Relaxed crystal structures

CuAuSe (Pnma), relaxed in r2SCAN+rVV10:
{"group": "Pnma", "cell": {"a": 4.898, "b": 7.076, "c": 6.706}, "sites": [["Cu", "4c", 0.1765, 0.25, 0.2906], ["Au", "4a", 0, 0, 0], ["Se", "4c", 0.3478, 0.25, 0.9535]]}

CuAuSe (C222), relaxed in r2SCAN+rVV10:
{"group": "C222", "cell": {"a": 7.06, "b": 7.901, "c": 4.461}, "sites": [["Au", "4e", 0.2937, 0, 0], ["Cu", "4g", 0, 0.2107, 0], ["Se", "4k", 0.25, 0.25, 0.3425]]}

CuAuSe (Cmcm), relaxed in r2SCAN+rVV10:
{"group": "Cmcm", "cell": {"a": 4.01, "b": 7.559, "c": 7.787}, "sites": [["Cu", "4c", 0, 0.4792, 0.25], ["Au", "4a", 0, 0, 0], ["Se", "4c", 0, 0.799, 0.25]]}

CuAuSe (Cmme), relaxed in r2SCAN+rVV10:
{"group": "Cmme", "cell": {"a": 6.221, "b": 5.429, "c": 6.937}, "sites": [["Cu", "4a", 0.25, 0, 0], ["Au", "4d", 0, 0, 0.5], ["Se", "4g", 0, 0.25, 0.1916]]}

CuAuSe (P21), no spin, relaxed in r2SCAN+rVV10:
{"group": "P2_1", "cell": {"a": 5.161, "b": 5.317, "c": 4.408, "beta": 89.18}, "sites": [["Cu", "2a", 0.9334, 0.202, 0.0045], ["Au", "2a", 0.4231, 0.3372, 0.0026], ["Se", "2a", 0.2125, 0.0028, 0.3426]]}

CuAuSe (Pbcm), relaxed in r2SCAN+rVV10:
{"group": "Pbcm", "cell": {"a": 6.732, "b": 4.921, "c": 7.157}, "sites": [["Au", "4c", 0.2402, 0.25, 0], ["Se", "4d", 0.2936, 0.5934, 0.25], ["Cu", "4d", 0.9589, 0.4223, 0.25]]}

CuAuSe (C2/c), relaxed in r2SCAN+rVV10:
{"group": "I2/a", "cell": {"a": 14.229, "b": 6.725, "c": 4.914, "beta": 90.12}, "sites": [["Au", "4a", 0, 0, 0], ["Au", "4e", 0.25, 0.0147, 0], ["Cu", "8f", 0.1221, 0.2911, 0.1737], ["Se", "8f", 0.1254, 0.9554, 0.3449]]}

CuAuSe (I41/a), relaxed in r2SCAN+rVV10:
{"group": "I4_1/a", "origin": 1, "cell": {"a": 16.16, "c": 6.802}, "sites": [["Au", "8c", 0, 0.25, 0.125], ["Au", "8e", 0, 0, 0.3013], ["Cu", "16f", 0.1042, 0.0355, -0.0134], ["Se", "16f", 0.081, 0.1304, 0.2389]]}

CuAuSe (I41/a), relaxed in r2SCAN+rVV10:
{"group": "I4_1/a", "origin": 1, "cell": {"a": 12.98, "c": 6.456}, "sites": [["Au", "8d", 0, 0.25, 0.625], ["Au", "8e", 0, 0, 0.2852], ["Cu", "16f", 0.1562, 0.0034, -0.0002], ["Se", "16f", 0.1317, 0.1395, 0.2432]]}

CuAuSe (P21/m), relaxed in r2SCAN+rVV10:
{"group": "P2_1/m", "cell": {"a": 6.736, "b": 3.969, "c": 51.084, "beta": 80.02}, "sites": [["Se", "2e", 0.7136, 0.25, 0.0247], ["Se", "2e", 0.2137, 0.75, 0.0247], ["Cu", "2e", 0.0324, 0.25, 0.0389], ["Cu", "2e", 0.5324, 0.75, 0.039], ["Se", "2e", 0.1051, 0.25, 0.0856], ["Se", "2e", 0.605, 0.75, 0.0857], ["Cu", "2e", 0.4602, 0.25, 0.0735], ["Cu", "2e", 0.96, 0.75, 0.0735], ["Cu", "2e", -0.0018, 0.25, 0.1329], ["Cu", "2e", 0.498, 0.75, 0.133], ["Se", "2e", 0.6456, 0.25, 0.1463], ["Se", "2e", 0.1452, 0.75, 0.1462], ["Se", "2e", 0.5824, 0.25, 0.1942], ["Se", "2e", 0.0813, 0.75, 0.1941], ["Cu", "2e", 0.2254, 0.25, 0.2087], ["Cu", "2e", 0.7251, 0.75, 0.2094], ["Se", "2e", 0.2061, 0.25, 0.257], ["Se", "2e", 0.7015, 0.75, 0.2579], ["Cu", "2e", -0.1194, 0.25, 0.2473], ["Cu", "2e", 0.3827, 0.75, 0.2462], ["Cu", "2e", 0.1306, 0.25, 0.3047], ["Cu", "2e", 0.6109, 0.75, 0.3063], ["Se", "2e", 0.4477, 0.25, 0.3222], ["Se", "2e", -0.0589, 0.75, 0.3162], ["Au", "2e", 1.1117, 0.25, 0.3562], ["Au", "2e", 0.7946, 0.75, 0.365], ["Au", "2e", 0.4899, 0.25, 0.375], ["Au", "2e", 0.1824, 0.75, 0.3918], ["Au", "2e", 0.8537, 0.25, 0.4044], ["Au", "2e", 0.5477, 0.75, 0.4152], ["Au", "2e", 0.2344, 0.25, 0.429], ["Au", "2e", 0.9136, 0.75, 0.4426], ["Au", "2e", 0.5987, 0.25, 0.4553], ["Au", "2e", 0.287, 0.75, 0.4674], ["Au", "2e", 0.9734, 0.25, 0.4806], ["Au", "2e", 0.6583, 0.75, 0.4938]]}

CuAuSe (Pnma), relaxed in r2SCAN:
{"group": "Pnma", "cell": {"a": 4.908, "b": 7.187, "c": 6.837}, "sites": [["Cu", "4c", 0.1714, 0.25, 0.2893], ["Au", "4a", 0, 0, 0], ["Se", "4c", 0.3425, 0.25, 0.9594]]}

CuAuSe (Pnma), relaxed in r2SCAN+rVV10:
{"group": "Pnma", "cell": {"a": 5.207, "b": 6.428, "c": 6.8}, "sites": [["Au", "4c", 0.1564, 0.25, 0.3126], ["Cu", "4a", 0, 0, 0], ["Se", "4c", 0.3078, 0.25, 0.9269]]}
